Relaxed structures from a DFT study of H2O adsorbed on amorphous InGaZnO4 with 6.9 OH per nm²

They can include metastable forms and reference structures, such as a clean host or a free molecule. Learned potentials proposed many of the starting structures, and made any amorphous part.

A slab (Ga12H16In12O56Zn12), relaxed in r2SCAN+rVV10 with the first 49 atoms held:
108
Lattice="10.829 0 0 0.3179 10.7511 0 0 0 29" pbc="T T F"
H 6.159 1.301 5.038
H 9.985 6.903 5
O 6.706 1.677 5.732
H 1.831 8.44 5.737
O 10.09 6.826 5.95
H 6.772 5.285 6.134
O 8.868 9.608 6.05
O 2.513 8.651 6.381
H 3.297 10.146 6.561
Zn 3.717 7.121 6.902
Zn 6.086 3.032 7.03
O 6.423 4.947 6.963
O 2.601 5.678 7.016
In 7.698 0.346 7.124
Zn 0.766 6.134 7.088
Ga 9.493 8.29 7.071
O 3.888 10.652 7.162
O 5.386 7.717 7.442
O 4.489 2.702 8.114
O 0.259 7.92 8.051
O 1.716 3.176 8.243
Zn 1.709 9.127 8.236
Ga 4.83 9.322 8.173
O 7.258 2.042 8.269
In 2.622 1.39 8.402
H 9.552 5.044 8.396
O 10.501 5.272 8.447
O 8.415 7.617 8.45
O 6.345 10.305 8.376
In 3.377 4.463 8.578
In 6.727 6.307 8.645
O 9.246 10.389 8.787
O 0.994 0.127 8.881
O 3.435 8.629 9.243
In 5.629 1.426 9.6
O 8.09 4.944 9.619
O 4.987 5.459 9.582
Ga 10.218 0.599 9.681
O 9.913 2.411 9.734
Zn 8.079 2.971 9.749
In 10.23 7.105 9.838
In 7.68 9.351 9.783
In 0.573 3.853 9.89
O 3.678 0.929 10.12
O 2.184 5.177 10.183
Zn 4.381 7.154 10.381
O 6.287 7.765 10.385
O 6.467 2.804 10.964
Zn 2.419 8.977 10.968
O 0.57 8.502 10.877
O 6.564 0.065 10.986
O 1.55 2.37 11.114
O 10.393 5.54 11.215
Zn 5.643 4.544 11.276
Ga 8.672 4.969 11.436
O 8.768 8.315 11.428
O 9.956 0.337 11.516
Ga 2.92 1.224 11.884
O 3.297 7.311 11.905
Ga 7.13 7.528 12.077
Ga 10.275 9.332 12.069
O 8.922 3.296 12.197
O 7.175 5.7 12.224
In 2.292 5.409 12.27
O 3.089 10.111 12.315
In 10.758 2.169 12.426
In 6.471 1.258 12.613
O 4.224 4.574 12.608
O 4.433 1.735 12.926
Zn 4.106 8.618 13.129
O 5.997 8.386 13.245
O 1.613 1.303 13.431
O 0.958 4.037 13.529
O 1.328 6.563 13.836
O 10.816 9.604 13.807
Ga 4.761 3.35 13.888
O 6.631 2.886 14.03
Ga 8.416 3.309 13.998
O 7.73 10.749 14.042
Zn 1.896 10.269 14.159
H 5.135 5.799 14.27
H 1.876 7.249 14.278
O 9.755 2.071 14.436
O 8.42 7.873 14.38
O 9.127 4.876 14.591
Ga 7.074 9.129 14.559
Zn 9.216 0.277 14.703
O 2.908 8.657 14.716
Ga 0.227 5.311 14.759
O 5.143 5.188 15.02
In 1.472 2.501 15.09
Zn 10.321 8.388 15.203
O 3.552 3.054 15.319
Ga 8.522 6.375 15.462
H 5.895 5.477 15.62
H 3.329 8.711 15.58
H 3.6 3.843 15.872
O 10.319 6.658 15.95
O 1.378 0.605 15.997
O 0.954 4.232 16.195
O 6.282 8.946 16.189
O 9.929 9.994 16.322
H 0.59 0.346 16.495
O 7.061 6.163 16.506
H 6.056 9.773 16.621
H 6.693 7.044 16.697
H 0.479 4.289 17.029
H 9.257 9.898 17.002

A slab (Ga12H16In12O56Zn12), relaxed in r2SCAN+rVV10 with the first 49 atoms held:
108
Lattice="10.829 0 0 0.3179 10.7511 0 0 0 29" pbc="T T F"
H 6.159 1.301 5.038
H 9.985 6.903 5
O 6.706 1.677 5.732
H 1.831 8.44 5.737
O 10.09 6.826 5.95
H 6.772 5.285 6.134
O 8.868 9.608 6.05
O 2.513 8.651 6.381
H 3.297 10.146 6.561
Zn 3.717 7.121 6.902
Zn 6.086 3.032 7.03
O 6.423 4.947 6.963
O 2.601 5.678 7.016
In 7.698 0.346 7.124
Zn 0.766 6.134 7.088
Ga 9.493 8.29 7.071
O 3.888 10.652 7.162
O 5.386 7.717 7.442
O 4.489 2.702 8.114
O 0.259 7.92 8.051
O 1.716 3.176 8.243
Zn 1.709 9.127 8.236
Ga 4.83 9.322 8.173
O 7.258 2.042 8.269
In 2.622 1.39 8.402
H 9.552 5.044 8.396
O 10.501 5.272 8.447
O 8.415 7.617 8.45
O 6.345 10.305 8.376
In 3.377 4.463 8.578
In 6.727 6.307 8.645
O 9.246 10.389 8.787
O 0.994 0.127 8.881
O 3.435 8.629 9.243
In 5.629 1.426 9.6
O 8.09 4.944 9.619
O 4.987 5.459 9.582
Ga 10.218 0.599 9.681
O 9.913 2.411 9.734
Zn 8.079 2.971 9.749
In 10.23 7.105 9.838
In 7.68 9.351 9.783
In 0.573 3.853 9.89
O 3.678 0.929 10.12
O 2.184 5.177 10.183
Zn 4.381 7.154 10.381
O 6.287 7.765 10.385
O 6.467 2.804 10.964
Zn 2.419 8.977 10.968
O 0.564 8.518 10.861
O 6.575 0.079 10.967
O 10.414 5.535 11.209
O 1.536 2.351 11.253
Zn 5.696 4.597 11.251
Ga 8.69 4.973 11.436
O 8.774 8.325 11.399
O 9.994 0.365 11.527
Ga 2.904 1.199 11.854
O 3.259 7.342 11.875
Ga 10.262 9.353 12.041
Ga 7.146 7.556 12.137
O 8.94 3.281 12.158
O 7.179 5.713 12.192
In 2.25 5.471 12.262
O 2.922 10.166 12.359
In 6.472 1.257 12.589
In 10.781 2.149 12.598
O 4.229 4.658 12.562
O 4.395 1.706 12.894
Zn 4.044 8.625 13.126
O 5.921 8.561 13.109
O 1.008 4.105 13.557
Ga 4.76 3.353 13.688
O 1.121 6.694 13.693
O 1.546 1.337 13.817
O 10.685 9.648 13.809
Ga 8.357 3.348 13.935
O 6.571 2.953 13.973
O 7.295 0.049 14.077
H 1.716 7.327 14.163
O 8.209 7.827 14.166
Zn 1.78 10.214 14.202
O 9.077 4.947 14.397
O 9.611 2.098 14.46
Ga 6.951 9.162 14.515
O 2.823 8.565 14.63
Zn 9.09 0.325 14.747
Ga 10.94 5.424 14.683
Zn 10.111 8.384 15.092
In 1.737 2.838 15.192
O 3.787 3.537 15.25
Ga 8.314 6.351 15.324
H 3.111 8.554 15.547
O 10.086 6.709 15.879
H 4.207 3.196 16.047
O 0.904 4.534 16.159
O 6.297 8.931 16.19
O 6.883 5.961 16.304
O 9.59 9.909 16.299
O 1.435 10.271 16.322
H 6.415 6.779 16.52
H 5.899 9.718 16.571
H 0.501 10.213 16.603
H 1.482 0.388 16.693
O 2.1 1.784 16.94
H 8.835 9.774 16.88
H 0.47 4.681 17.003
H 1.81 2.242 17.733

A slab (Ga12H16In12O56Zn12), relaxed in r2SCAN+rVV10 with the first 49 atoms held:
108
Lattice="10.829 0 0 0.3179 10.7511 0 0 0 29" pbc="T T F"
H 6.159 1.301 5.038
H 9.985 6.903 5
O 6.706 1.677 5.732
H 1.831 8.44 5.737
O 10.09 6.826 5.95
H 6.772 5.285 6.134
O 8.868 9.608 6.05
O 2.513 8.651 6.381
H 3.297 10.146 6.561
Zn 3.717 7.121 6.902
Zn 6.086 3.032 7.03
O 6.423 4.947 6.963
O 2.601 5.678 7.016
In 7.698 0.346 7.124
Zn 0.766 6.134 7.088
Ga 9.493 8.29 7.071
O 3.888 10.652 7.162
O 5.386 7.717 7.442
O 4.489 2.702 8.114
O 0.259 7.92 8.051
O 1.716 3.176 8.243
Zn 1.709 9.127 8.236
Ga 4.83 9.322 8.173
O 7.258 2.042 8.269
In 2.622 1.39 8.402
H 9.552 5.044 8.396
O 10.501 5.272 8.447
O 8.415 7.617 8.45
O 6.345 10.305 8.376
In 3.377 4.463 8.578
In 6.727 6.307 8.645
O 9.246 10.389 8.787
O 0.994 0.127 8.881
O 3.435 8.629 9.243
In 5.629 1.426 9.6
O 8.09 4.944 9.619
O 4.987 5.459 9.582
Ga 10.218 0.599 9.681
O 9.913 2.411 9.734
Zn 8.079 2.971 9.749
In 10.23 7.105 9.838
In 7.68 9.351 9.783
In 0.573 3.853 9.89
O 3.678 0.929 10.12
O 2.184 5.177 10.183
Zn 4.381 7.154 10.381
O 6.287 7.765 10.385
O 6.467 2.804 10.964
Zn 2.419 8.977 10.968
O 0.565 8.497 10.89
O 6.601 0.082 10.977
O 1.534 2.351 11.099
O 10.382 5.518 11.205
Zn 5.685 4.58 11.291
O 9.963 0.337 11.523
Ga 8.673 4.933 11.478
O 8.767 8.318 11.478
Ga 2.897 1.188 11.862
O 3.322 7.327 11.907
Ga 7.107 7.537 12.058
Ga 10.29 9.336 12.099
O 7.179 5.719 12.214
O 8.875 3.272 12.296
In 2.325 5.436 12.266
O 3.07 10.098 12.316
In 10.745 2.189 12.425
In 6.598 1.306 12.583
O 4.265 4.61 12.646
O 4.466 1.629 12.86
Zn 4.14 8.623 13.145
O 6.056 8.461 13.221
O 1.636 1.327 13.424
O 1.01 4.088 13.499
Ga 4.711 3.223 13.73
O 1.366 6.629 13.804
O 10.816 9.611 13.848
O 6.583 2.965 13.979
O 7.474 0.085 14.079
Ga 8.444 3.365 14.189
Zn 1.933 10.289 14.175
H 1.905 7.304 14.27
O 9.181 5.047 14.437
O 9.866 2.126 14.458
Ga 6.965 9.278 14.615
Zn 9.285 0.332 14.733
Ga 0.265 5.39 14.706
O 2.961 8.694 14.735
O 8.316 8.062 14.877
In 1.452 2.545 15.067
O 3.606 3.181 15.254
Zn 10.32 8.49 15.355
H 3.51 8.843 15.518
Ga 8.594 6.4 15.562
H 3.577 4.02 15.728
O 5.715 9.42 15.93
O 1.488 0.669 16.005
O 10.404 6.704 15.966
H 7.047 2.702 16.057
O 0.996 4.299 16.151
H 5.581 10.326 16.219
O 7.883 3.147 16.261
O 10.093 10.156 16.404
H 0.706 0.406 16.512
H 7.605 4.048 16.586
O 7.405 5.668 16.718
H 0.522 4.368 16.985
H 6.766 6.273 17.101
H 9.448 10.12 17.114

A slab (Ga12H16In12O56Zn12), relaxed in r2SCAN+rVV10 with the first 49 atoms held:
108
Lattice="10.829 0 0 0.3179 10.7511 0 0 0 29" pbc="T T F"
H 6.159 1.301 5.038
H 9.985 6.903 5
O 6.706 1.677 5.732
H 1.831 8.44 5.737
O 10.09 6.826 5.95
H 6.772 5.285 6.134
O 8.868 9.608 6.05
O 2.513 8.651 6.381
H 3.297 10.146 6.561
Zn 3.717 7.121 6.902
Zn 6.086 3.032 7.03
O 6.423 4.947 6.963
O 2.601 5.678 7.016
In 7.698 0.346 7.124
Zn 0.766 6.134 7.088
Ga 9.493 8.29 7.071
O 3.888 10.652 7.162
O 5.386 7.717 7.442
O 4.489 2.702 8.114
O 0.259 7.92 8.051
O 1.716 3.176 8.243
Zn 1.709 9.127 8.236
Ga 4.83 9.322 8.173
O 7.258 2.042 8.269
In 2.622 1.39 8.402
H 9.552 5.044 8.396
O 10.501 5.272 8.447
O 8.415 7.617 8.45
O 6.345 10.305 8.376
In 3.377 4.463 8.578
In 6.727 6.307 8.645
O 9.246 10.389 8.787
O 0.994 0.127 8.881
O 3.435 8.629 9.243
In 5.629 1.426 9.6
O 8.09 4.944 9.619
O 4.987 5.459 9.582
Ga 10.218 0.599 9.681
O 9.913 2.411 9.734
Zn 8.079 2.971 9.749
In 10.23 7.105 9.838
In 7.68 9.351 9.783
In 0.573 3.853 9.89
O 3.678 0.929 10.12
O 2.184 5.177 10.183
Zn 4.381 7.154 10.381
O 6.287 7.765 10.385
O 6.467 2.804 10.964
Zn 2.419 8.977 10.968
O 0.57 8.502 10.877
O 6.565 0.065 10.986
O 1.551 2.371 11.114
O 10.393 5.539 11.214
Zn 5.642 4.543 11.278
Ga 8.672 4.969 11.436
O 8.768 8.314 11.428
O 9.957 0.337 11.516
Ga 2.92 1.223 11.884
O 3.297 7.311 11.905
Ga 7.13 7.527 12.076
Ga 10.275 9.331 12.068
O 8.923 3.296 12.197
O 7.175 5.7 12.224
In 2.293 5.407 12.27
O 3.089 10.111 12.314
In 10.759 2.169 12.427
In 6.472 1.258 12.613
O 4.225 4.574 12.611
O 4.434 1.734 12.925
Zn 4.108 8.619 13.127
O 5.998 8.386 13.243
O 1.613 1.302 13.43
O 0.961 4.035 13.531
O 1.328 6.561 13.836
O 10.817 9.602 13.807
Ga 4.761 3.347 13.889
O 6.632 2.885 14.03
Ga 8.417 3.308 13.999
O 7.73 10.748 14.043
Zn 1.897 10.267 14.159
H 5.119 5.795 14.28
H 1.876 7.246 14.277
O 9.756 2.07 14.435
O 8.421 7.873 14.383
O 9.128 4.875 14.59
Ga 7.073 9.129 14.56
Zn 9.217 0.275 14.702
O 2.909 8.653 14.714
Ga 0.228 5.309 14.761
O 5.137 5.181 15.027
In 1.474 2.497 15.091
Zn 10.324 8.386 15.203
O 3.555 3.041 15.32
Ga 8.524 6.374 15.462
H 5.893 5.473 15.62
H 3.332 8.707 15.577
H 3.609 3.823 15.884
O 10.321 6.656 15.95
O 1.38 0.6 15.996
O 0.948 4.225 16.198
O 6.268 8.941 16.184
O 9.931 9.992 16.322
H 0.591 0.34 16.493
O 7.061 6.16 16.504
H 6.055 9.769 16.621
H 6.694 7.042 16.693
H 0.462 4.276 17.025
H 9.262 9.897 17.004

A slab (Ga12H16In12O56Zn12), relaxed in r2SCAN+rVV10 with the first 49 atoms held:
108
Lattice="10.829 0 0 0.3179 10.7511 0 0 0 29" pbc="T T F"
H 6.159 1.301 5.038
H 9.985 6.903 5
O 6.706 1.677 5.732
H 1.831 8.44 5.737
O 10.09 6.826 5.95
H 6.772 5.285 6.134
O 8.868 9.608 6.05
O 2.513 8.651 6.381
H 3.297 10.146 6.561
Zn 3.717 7.121 6.902
Zn 6.086 3.032 7.03
O 6.423 4.947 6.963
O 2.601 5.678 7.016
In 7.698 0.346 7.124
Zn 0.766 6.134 7.088
Ga 9.493 8.29 7.071
O 3.888 10.652 7.162
O 5.386 7.717 7.442
O 4.489 2.702 8.114
O 0.259 7.92 8.051
O 1.716 3.176 8.243
Zn 1.709 9.127 8.236
Ga 4.83 9.322 8.173
O 7.258 2.042 8.269
In 2.622 1.39 8.402
H 9.552 5.044 8.396
O 10.501 5.272 8.447
O 8.415 7.617 8.45
O 6.345 10.305 8.376
In 3.377 4.463 8.578
In 6.727 6.307 8.645
O 9.246 10.389 8.787
O 0.994 0.127 8.881
O 3.435 8.629 9.243
In 5.629 1.426 9.6
O 8.09 4.944 9.619
O 4.987 5.459 9.582
Ga 10.218 0.599 9.681
O 9.913 2.411 9.734
Zn 8.079 2.971 9.749
In 10.23 7.105 9.838
In 7.68 9.351 9.783
In 0.573 3.853 9.89
O 3.678 0.929 10.12
O 2.184 5.177 10.183
Zn 4.381 7.154 10.381
O 6.287 7.765 10.385
O 6.467 2.804 10.964
Zn 2.419 8.977 10.968
O 0.577 8.496 10.903
O 6.656 0.127 10.954
O 1.548 2.366 11.175
O 10.405 5.537 11.221
Zn 5.693 4.593 11.277
O 8.793 8.301 11.338
Ga 8.676 4.98 11.432
O 10.016 0.348 11.524
Ga 2.91 1.23 11.878
O 3.27 7.327 11.882
Ga 10.223 9.325 12.055
O 8.906 3.301 12.201
O 7.162 5.704 12.184
Ga 7.175 7.553 12.157
In 2.309 5.418 12.268
O 2.989 10.11 12.391
In 10.748 2.196 12.493
In 6.55 1.307 12.58
O 4.262 4.625 12.637
O 4.445 1.677 12.887
O 5.965 8.734 12.965
Zn 4.101 8.571 13.1
O 0.959 4.115 13.522
O 1.618 1.381 13.583
Ga 4.748 3.282 13.759
O 10.654 9.619 13.805
O 1.519 6.637 13.922
Zn 1.701 10.269 13.88
O 6.602 2.989 14.007
Ga 8.406 3.396 14.013
O 8.127 7.807 13.978
O 7.388 0.127 14.092
Ga 7.021 9.23 14.388
O 9.711 2.127 14.462
O 9.148 4.981 14.516
H 2.245 6.873 14.519
Ga 0.212 5.451 14.71
Zn 9.196 0.313 14.759
O 3.827 8.131 15.041
In 1.522 2.697 15.164
O 3.655 3.255 15.275
Ga 8.492 6.55 15.274
H 4.664 8.358 15.521
H 3.079 8.694 15.461
Zn 10.858 8.627 15.578
O 1.828 9.474 15.685
O 10.27 6.868 15.754
H 3.801 3.975 15.898
O 6.179 9.005 16.012
O 1.012 4.506 16.173
H 1.819 10.308 16.225
O 9.802 10.083 16.414
O 7.196 6.261 16.473
H 6.048 9.834 16.482
O 1.317 1.259 16.617
H 6.712 7.081 16.631
H 0.425 1.24 16.98
H 0.543 4.552 17.011
H 9.042 9.858 16.956
